Relaxed point defects in Tl4MoO5 (P213)

Each is one defect in a periodic cell, named by the atoms that it adds and removes. Nearby atoms may have rearranged, and its site needn't be the most stable one. Unless it was free, the lattice is the bulk crystal's, which may come from another functional.

Mo in place of one O atom (Mo9O39Tl32, charge -2), loosely relaxed in r2SCAN:
80
Lattice="10.0139 10.0139 0 10.0139 0 -10.0139 0 10.0139 -10.0139" pbc="T T T"
Tl 10.486 10.523 -19.519
O 11.864 12.026 -18.239
Tl 16.146 16.865 -17.16
O 18.548 17.354 -17.221
O 17.415 14.113 -16.474
O 11.357 9.096 -16.088
Tl 10.995 11.876 -16.031
Tl 8.546 9.2 -15.821
Tl 19.599 15.75 -15.716
Mo 16.556 15.124 -14.898
Tl 14.806 19.49 -14.509
Tl 14.267 9.535 -14.333
Tl 14.33 16.245 -13.954
O 9.078 7.316 -13.914
Tl 15.552 12.737 -13.705
O 12.468 11.321 -13.4
Mo 7.456 6.718 -13.259
O 13.344 18.031 -13.12
O 12.879 8.002 -12.992
O 6.342 8.139 -12.951
Tl 10.752 9.045 -12.94
Tl 18.643 13.703 -12.629
O 6.936 13.2 -12.008
O 13.532 13.522 -11.861
Mo 12.722 11.967 -11.782
Tl 9.079 14.196 -11.832
O 7.749 5.889 -11.658
O 16.65 12.728 -11.627
Tl 4.56 8.208 -11.053
O 4.178 11.123 -11.138
Tl 6.868 11.087 -11.028
O 11.142 12.203 -10.995
Tl 13.919 8.072 -10.85
O 13.704 10.823 -10.803
Tl 5.472 14.574 -10.649
Tl 15.73 14.593 -10.555
Tl 16.577 10.749 -10.507
Tl 11.533 4.076 -9.338
Tl 9.441 16.998 -9.266
Tl 8.949 6.707 -9.216
Tl 10.313 10.507 -9.227
Tl 11.778 14.006 -8.955
O 6.425 12.812 -8.918
O 8.993 14.128 -8.929
O 8.873 4.101 -8.712
O 2.505 8.946 -8.739
O 12.172 8.744 -8.594
O 6.317 2.736 -8.469
Tl 4.021 11.103 -8.3
Tl 13.903 10.829 -8.056
O 11.787 11.87 -7.882
Mo 7.849 13.189 -7.939
O 8.764 1.406 -7.681
Mo 7.909 2.955 -7.75
O 1.568 6.546 -7.47
O 8.627 11.691 -7.456
O 11.277 6.295 -7.343
Mo 2.33 8.101 -7.187
O 7.889 6.852 -7.017
Mo 11.902 7.919 -7.045
Tl 5.785 5.824 -6.856
O 3.923 7.84 -6.457
O 13.419 7.867 -6.163
O 7.734 3.604 -6.107
O 10.713 8.849 -6.077
Tl 7.954 8.994 -6.043
Tl 10.773 11.791 -5.765
Tl 9.372 5.622 -5.58
Tl 5.862 3.267 -4.118
Tl 3.049 5.997 -4.147
O 5.912 6.041 -3.912
O 8.413 7.5 -3.836
O 2.778 1.14 -3.673
Tl 11.165 8.898 -3.274
Mo 6.946 7.118 -2.929
O 6.07 8.606 -2.563
O 3.607 3.637 -2.418
Mo 3 2.002 -2.14
O 7.378 6.293 -1.424
O 1.463 2.101 -1.297

Mo in place of one O atom (Mo9O39Tl32, charge -4), loosely relaxed in r2SCAN:
80
Lattice="10.0139 10.0139 0 10.0139 0 -10.0139 0 10.0139 -10.0139" pbc="T T T"
Tl 10.492 10.491 -19.538
O 11.883 11.907 -18.162
O 18.308 16.858 -16.939
Tl 16.075 16.144 -16.773
O 11.319 8.926 -15.989
Tl 10.915 11.694 -16.002
Tl 8.319 8.893 -15.777
Tl 19.128 15.471 -15.002
Tl 15.078 19.08 -14.596
Tl 14.436 9.491 -14.451
Tl 16.188 13.3 -14.043
Mo 16.109 16.125 -13.954
Tl 13.27 15.93 -13.857
O 12.831 11.601 -13.786
O 9.033 7.669 -13.53
Tl 10.956 9.168 -13.208
O 13.182 18.207 -13.23
O 13.068 7.975 -13.12
Mo 7.423 7.397 -12.625
O 6.521 9.002 -12.347
Mo 12.783 12.039 -12.079
O 6.876 13.088 -12.075
O 13.39 13.659 -11.851
Tl 8.997 14.065 -11.945
O 16.833 13.119 -11.772
Tl 8.881 4.251 -11.75
O 11.115 12.07 -11.462
Tl 4.279 8.28 -11.152
O 13.77 10.882 -11.118
O 4.036 11.318 -11.116
O 7.695 6.493 -11.017
Tl 14.071 8.113 -11.014
Tl 6.815 10.967 -10.89
Tl 15.491 15.046 -10.943
Tl 16.569 11.13 -10.706
Tl 5.531 14.466 -10.599
Tl 10.349 10.328 -9.665
O 8.896 13.784 -9.212
Tl 11.697 13.888 -9.249
Tl 11.653 4.038 -9.143
Tl 9.131 6.832 -9.048
O 12.099 8.516 -8.875
Tl 9.351 16.6 -8.921
O 8.898 4.067 -8.71
O 2.303 8.771 -8.675
O 6.331 2.693 -8.494
O 6.212 12.87 -8.533
Tl 4.029 10.938 -8.363
Tl 13.879 10.729 -8.296
O 11.744 11.74 -8.245
Mo 7.911 12.823 -8.054
O 8.523 11.156 -7.968
Mo 7.911 2.917 -7.764
O 8.756 1.364 -7.731
O 1.548 6.353 -7.328
O 11.527 6.17 -7.204
Mo 12.012 7.868 -7.22
Mo 2.266 7.938 -7.114
Tl 5.866 5.821 -6.876
O 7.954 6.894 -6.918
O 13.614 8.027 -6.558
O 3.921 7.784 -6.482
O 8.096 13.482 -6.451
O 10.857 8.841 -6.243
O 7.738 3.533 -6.104
Tl 10.716 11.696 -6.117
Tl 8.12 9.005 -5.936
Tl 9.465 5.548 -5.566
Tl 3.077 5.887 -4.195
Tl 5.792 3.093 -4.149
O 6.017 6.009 -3.986
O 8.584 7.333 -3.786
O 2.683 1.487 -3.684
Tl 11.18 9.257 -3.467
Mo 7.046 7.045 -2.964
O 6.227 8.586 -2.686
O 3.477 3.894 -2.279
Mo 2.881 2.229 -2.105
O 7.345 6.24 -1.418
O 1.319 2.248 -1.277

Mo in place of one O atom (Mo9O39Tl32, charge +3, atomic moments summing to 2.6 μB), loosely relaxed in r2SCAN:
80
Lattice="10.0139 10.0139 0 10.0139 0 -10.0139 0 10.0139 -10.0139" pbc="T T T"
Mo 10.751 11.226 -18.798
O 18.082 16.893 -17.076
Tl 15.943 15.837 -16.906
Tl 8.119 9.023 -16.161
O 10.974 9.163 -15.694
Tl 19.608 15.668 -15.723
Tl 10.608 11.882 -15.473
Tl 14.54 19.428 -14.472
Tl 14.416 9.655 -14.316
Tl 15.923 13.185 -14.216
Tl 13.24 15.822 -14.234
O 8.554 7.449 -14.086
O 16.085 15.97 -14.1
O 12.344 11.467 -13.657
O 13.202 17.937 -13.16
Mo 7.137 6.996 -13.125
O 13.084 8.128 -13.071
Tl 10.896 9.002 -12.957
O 6.236 8.442 -12.642
O 13.76 13.676 -12.409
Mo 12.874 12.186 -12.112
O 7.054 13.101 -11.987
O 16.885 13.122 -12.029
Tl 9.15 14.209 -11.917
Tl 9.02 3.938 -11.818
O 7.651 6.103 -11.688
Tl 7.328 10.924 -11.18
O 13.94 11.043 -11.241
Tl 4.15 8.014 -11.056
O 11.457 12.553 -11.131
Tl 16.574 11.065 -11.013
Tl 14.132 8.2 -10.93
O 4.63 10.862 -10.917
Tl 15.571 14.648 -10.719
Tl 5.769 14.326 -10.366
Tl 10.651 10.616 -9.426
Tl 11.435 4.425 -9.084
Tl 9.042 16.594 -9.142
O 8.652 4.481 -8.962
Tl 8.872 7.199 -9.014
O 8.989 13.902 -8.967
Tl 11.905 14.088 -8.964
O 6.319 2.826 -8.85
O 12.354 8.783 -8.569
O 6.588 12.289 -8.59
Tl 5.031 10.259 -8.331
O 8.912 1.631 -8.227
O 2.167 9.898 -8.222
Tl 14.176 10.873 -8.205
Mo 7.868 3.147 -8.091
O 12.112 11.94 -8.049
Mo 8.096 12.85 -7.83
O 1.222 7.136 -7.67
O 11.251 6.379 -7.41
O 9.077 11.442 -7.417
Mo 12.093 7.915 -7.061
Mo 1.986 8.542 -6.99
Tl 5.864 6.081 -6.754
O 7.987 7.105 -6.83
O 7.62 3.615 -6.43
O 3.564 8.098 -6.37
O 7.755 13.766 -6.364
O 13.654 7.609 -6.309
O 11.103 8.903 -5.942
Tl 11.215 11.8 -5.868
Tl 8.253 9.185 -5.685
Tl 9.38 5.622 -5.59
Tl 3.226 6.049 -4.104
Tl 5.807 3.263 -3.971
O 6.012 6.059 -4.025
O 8.622 7.302 -3.694
Tl 11.127 8.959 -3.265
O 2.757 1.051 -3.064
Mo 7.033 7.068 -2.95
O 6.256 8.635 -2.701
O 3.706 3.43 -1.803
Mo 3.244 1.762 -1.542
O 7.237 6.256 -1.398
Tl 9.268 9.377 -0.624
O 1.889 1.646 -0.333

Mo in place of one O atom (Mo9O39Tl32, charge +5, atomic moments summing to 0.9 μB), loosely relaxed in r2SCAN:
80
Lattice="10.0139 10.0139 0 10.0139 0 -10.0139 0 10.0139 -10.0139" pbc="T T T"
Mo 10.861 10.754 -19.068
Tl 15.904 15.841 -16.874
O 18.091 16.815 -16.917
Tl 8.083 8.949 -16.059
O 11.042 8.99 -15.677
Tl 19.402 15.504 -15.401
Tl 10.642 11.724 -15.254
Tl 14.526 19.52 -14.483
Tl 14.392 9.511 -14.276
Tl 15.824 13.22 -14.235
Tl 13.239 15.905 -14.22
O 16.05 16.038 -14.053
O 8.493 7.533 -13.915
O 12.406 11.34 -13.591
O 13.161 18.049 -13.176
Mo 7.032 7.077 -13.025
O 13.116 7.979 -12.955
Tl 10.948 8.874 -12.779
O 6.107 8.531 -12.602
O 13.709 13.679 -12.439
Mo 12.909 12.161 -12.079
O 16.828 13.218 -12.086
Tl 8.951 4.076 -11.959
O 7.065 13.046 -12.017
Tl 9.17 14.165 -11.86
O 7.478 6.197 -11.554
O 14.029 11.103 -11.172
Tl 4.054 8.155 -11.052
Tl 7.243 10.878 -11.117
Tl 16.639 11.17 -11.084
O 11.472 12.5 -11.122
Tl 14.26 8.206 -10.859
O 4.372 11.21 -10.876
Tl 15.515 14.632 -10.674
Tl 5.747 14.268 -10.456
Tl 11.692 5.121 -9.611
Tl 10.66 10.638 -9.394
Tl 8.882 7.337 -9.031
Tl 11.878 14.145 -9.007
Tl 9.043 16.5 -8.973
O 6.803 2.842 -8.916
O 9.101 4.494 -8.936
O 8.92 13.892 -8.946
O 12.563 8.974 -8.558
O 1.429 9.091 -8.627
O 6.534 12.251 -8.613
O 9.456 1.641 -8.263
Tl 4.59 10.828 -8.177
Tl 14.198 11.095 -8.224
Mo 8.309 3.162 -8.121
O 12.064 12.032 -8.057
Mo 8.038 12.815 -7.828
O 11.426 6.519 -7.591
O 9.024 11.416 -7.415
Mo 12.234 8.037 -7.104
O 1.38 6.532 -7.029
Mo 1.885 8.18 -6.959
O 8.043 7.128 -6.868
Tl 5.952 6.061 -6.757
O 3.581 8.229 -6.642
O 7.993 3.593 -6.474
O 7.663 13.695 -6.356
O 13.757 7.693 -6.297
O 11.17 8.948 -5.995
Tl 11.184 11.877 -5.886
Tl 9.586 5.744 -5.656
Tl 8.241 9.202 -5.686
Tl 5.99 3.17 -4.086
Tl 3.216 5.867 -3.982
O 6.006 5.944 -3.988
O 8.628 7.188 -3.672
Tl 11.09 8.973 -3.379
O 2.638 1.186 -3.098
Mo 7.039 6.958 -2.936
O 6.302 8.551 -2.698
O 3.38 3.651 -1.916
Mo 2.998 1.989 -1.61
O 7.257 6.199 -1.35
Tl 8.955 8.985 -0.999
O 1.529 1.812 -0.39

Mo in place of one O atom (Mo9O39Tl32, charge -1, atomic moments summing to 0.9 μB), loosely relaxed in r2SCAN:
80
Lattice="10.0139 10.0139 0 10.0139 0 -10.0139 0 10.0139 -10.0139" pbc="T T T"
Tl 10.542 10.522 -19.484
O 11.909 12.001 -18.164
Tl 15.878 16.795 -17.427
O 18.279 17.038 -17.073
O 17.532 14.003 -16.396
O 11.236 9.076 -16.068
Tl 10.973 11.822 -15.988
Tl 8.297 9.038 -15.841
Tl 19.682 15.645 -15.632
Mo 16.546 15.203 -15.072
Tl 14.332 9.549 -14.363
Tl 4.772 9.641 -14.399
Tl 14.352 16.416 -14.118
O 9 7.319 -13.929
Tl 15.465 12.88 -13.803
O 12.585 11.371 -13.401
Mo 7.426 6.658 -13.261
O 12.926 8.087 -13.067
Tl 10.788 9.122 -13.133
O 13.334 18.091 -13.149
O 6.321 8.045 -12.858
Tl 18.675 13.532 -12.684
O 6.928 13.201 -11.99
O 13.621 13.573 -11.881
Tl 9.081 14.193 -11.852
O 7.753 5.692 -11.765
Mo 12.781 12.029 -11.782
O 16.621 12.673 -11.784
O 4.112 11.1 -11.141
Tl 4.466 8.191 -11.022
Tl 6.82 11.096 -11.007
O 11.186 12.292 -11.044
Tl 13.899 8.11 -10.886
O 13.721 10.879 -10.773
Tl 16.593 10.716 -10.574
Tl 5.497 14.609 -10.636
Tl 15.781 14.5 -10.517
Tl 10.367 10.527 -9.313
Tl 11.636 4.074 -9.218
Tl 9 6.647 -9.154
Tl 9.268 16.933 -9.149
Tl 11.811 14.04 -8.96
O 6.419 12.846 -8.876
O 8.993 14.13 -8.937
O 8.964 4.045 -8.691
O 6.399 2.69 -8.553
O 12.186 8.767 -8.586
O 2.555 8.947 -8.635
Tl 4.063 11.087 -8.251
Tl 13.929 10.861 -8.053
O 11.813 11.893 -7.921
Mo 7.88 13.166 -7.942
Mo 7.957 2.912 -7.755
O 8.802 1.364 -7.635
O 8.645 11.632 -7.581
O 1.448 6.563 -7.479
O 11.313 6.364 -7.253
Mo 2.257 8.08 -7.12
O 7.947 6.826 -6.995
Mo 11.93 7.997 -7.013
Tl 5.837 5.802 -6.834
O 3.795 7.747 -6.303
O 7.707 3.589 -6.135
O 13.467 7.997 -6.143
O 10.736 8.945 -6.07
Tl 7.984 8.989 -6.053
Tl 10.776 11.82 -5.811
Tl 9.403 5.582 -5.542
Tl 5.85 3.289 -4.098
Tl 3.105 6.011 -4.132
O 5.936 6.061 -3.911
O 8.445 7.504 -3.849
O 2.706 1.232 -3.659
Tl 11.135 8.961 -3.267
Mo 6.976 7.139 -2.936
O 6.103 8.634 -2.579
O 3.634 3.663 -2.349
Mo 2.961 2.051 -2.104
O 7.404 6.321 -1.429
O 1.432 2.197 -1.247

Mo in place of one Tl atom (Mo9O40Tl31, charge +5), loosely relaxed in r2SCAN:
80
Lattice="10.0139 10.0139 0 10.0139 0 -10.0139 0 10.0139 -10.0139" pbc="T T T"
Mo 11.068 11.088 -18.953
O 12.03 12.062 -17.959
O 17.919 16.932 -16.982
Tl 15.812 15.864 -16.86
Tl 7.929 9.057 -16.136
O 11.071 9.101 -15.833
Tl 19.32 15.687 -15.516
Tl 10.513 11.814 -14.981
Tl 14.37 9.499 -14.39
Tl 14.52 19.332 -14.361
Tl 15.893 13.181 -14.224
Tl 13.198 15.815 -14.173
O 8.351 7.731 -13.961
O 16.041 16.029 -14.026
O 12.5 11.385 -13.655
O 13.044 7.999 -13.088
O 13.065 17.931 -13.112
Mo 7.04 7.043 -12.991
Tl 10.909 8.919 -12.898
O 6.054 8.347 -12.311
O 13.785 13.645 -12.344
Tl 9.066 3.909 -12.063
Mo 12.957 12.117 -12.081
O 16.942 13.061 -12.104
O 6.941 13.024 -12.027
Tl 9.072 14.129 -11.863
O 7.719 6.065 -11.681
O 14.024 10.996 -11.201
O 11.486 12.421 -11.168
Tl 7.134 10.888 -11.104
Tl 16.774 10.892 -11.145
Tl 3.893 7.948 -10.969
Tl 14.146 8.174 -10.956
O 4.202 11.125 -10.905
Tl 15.672 14.528 -10.727
Tl 5.639 14.342 -10.524
Tl 10.592 10.581 -9.461
Tl 11.872 4.986 -9.435
Tl 8.929 7.129 -9.119
O 8.842 14.002 -9.051
Tl 11.774 14.096 -9.061
Tl 8.863 16.759 -9.141
O 9.103 4.203 -8.919
O 6.682 2.759 -8.819
O 1.577 9.374 -8.699
O 12.437 8.889 -8.552
O 6.402 12.472 -8.634
O 9.351 1.319 -8.429
Tl 14.098 11.011 -8.267
Tl 5.003 10.545 -8.186
Mo 8.238 2.927 -8.109
O 11.964 11.965 -8.097
Mo 7.978 12.941 -7.914
O 8.906 11.479 -7.605
O 11.39 6.403 -7.539
O 1.155 6.699 -7.299
Mo 12.124 7.977 -7.083
Mo 1.875 8.247 -7.096
O 8.012 6.951 -6.977
Tl 5.911 5.916 -6.848
O 3.531 8.035 -6.664
O 8.046 3.347 -6.446
O 7.72 13.782 -6.392
O 13.646 7.708 -6.245
O 10.999 8.86 -6.025
Tl 11.023 11.791 -5.952
Tl 8.19 9.077 -5.869
Tl 9.518 5.64 -5.663
Tl 5.901 3.159 -4.109
Tl 3.165 5.902 -4.114
O 5.97 5.96 -4.067
O 8.553 7.261 -3.818
O 2.712 1.151 -3.289
Tl 10.896 8.875 -3.266
Mo 6.999 6.981 -3.02
O 6.191 8.529 -2.732
O 3.348 3.558 -2.006
Mo 2.918 1.906 -1.758
O 7.27 6.159 -1.476
O 1.316 1.613 -0.631

Mo in place of one Tl atom (Mo9O40Tl31, charge +4, atomic moments summing to 0.9 μB), loosely relaxed in r2SCAN:
80
Lattice="10.0139 10.0139 0 10.0139 0 -10.0139 0 10.0139 -10.0139" pbc="T T T"
Mo 11.158 11.136 -18.891
O 11.987 12.258 -17.902
O 17.938 16.95 -16.982
Tl 15.825 15.87 -16.871
Tl 7.952 9.071 -16.113
O 11.027 9.089 -15.792
Tl 19.338 15.663 -15.532
Tl 10.597 11.846 -15.135
Tl 14.359 9.49 -14.418
Tl 14.499 19.35 -14.38
Tl 15.894 13.169 -14.21
Tl 13.185 15.824 -14.172
O 16.034 16.026 -14.027
O 8.388 7.669 -13.944
O 12.475 11.348 -13.643
O 13.048 7.992 -13.101
O 13.064 17.941 -13.092
Mo 7.036 7.038 -12.986
Tl 10.902 8.927 -12.916
O 6.059 8.383 -12.363
O 13.786 13.616 -12.369
Mo 12.936 12.103 -12.083
O 16.958 13.054 -12.089
Tl 9.079 3.925 -12.042
O 6.937 13.026 -12.039
Tl 9.073 14.145 -11.867
O 7.651 6.065 -11.637
O 13.992 10.99 -11.177
O 11.469 12.441 -11.171
Tl 7.123 10.887 -11.107
Tl 16.804 10.888 -11.099
Tl 3.913 7.974 -10.961
Tl 14.156 8.172 -10.961
O 4.235 11.071 -10.884
Tl 15.663 14.482 -10.687
Tl 5.625 14.339 -10.528
Tl 10.589 10.583 -9.462
Tl 11.866 4.898 -9.38
Tl 8.937 7.114 -9.122
O 8.862 13.971 -9.057
Tl 11.776 14.109 -9.061
Tl 8.913 16.782 -9.141
O 9.12 4.251 -8.978
O 6.727 2.722 -8.844
O 1.497 9.304 -8.671
O 6.413 12.436 -8.675
O 12.443 8.885 -8.565
O 9.353 1.373 -8.378
Tl 14.11 11.009 -8.267
Tl 4.922 10.586 -8.2
Mo 8.291 2.948 -8.149
O 11.965 11.967 -8.095
Mo 7.974 12.916 -7.929
O 8.904 11.461 -7.586
O 11.338 6.42 -7.548
O 1.15 6.676 -7.275
Mo 12.103 7.977 -7.095
Mo 1.824 8.253 -7.087
O 8.01 6.944 -6.971
Tl 5.913 5.906 -6.844
O 3.502 8.097 -6.708
O 8.096 3.362 -6.476
O 7.687 13.779 -6.425
O 13.614 7.68 -6.246
O 10.995 8.891 -6.041
Tl 8.183 9.074 -5.858
Tl 11.026 11.793 -5.938
Tl 9.515 5.617 -5.662
Tl 5.914 3.16 -4.134
Tl 3.168 5.881 -4.105
O 5.97 5.953 -4.067
O 8.552 7.251 -3.815
O 2.724 1.132 -3.281
Tl 10.895 8.924 -3.235
Mo 6.996 6.984 -3.021
O 6.186 8.533 -2.756
O 3.352 3.534 -1.956
Mo 2.94 1.868 -1.735
O 7.251 6.167 -1.473
O 1.365 1.613 -0.672
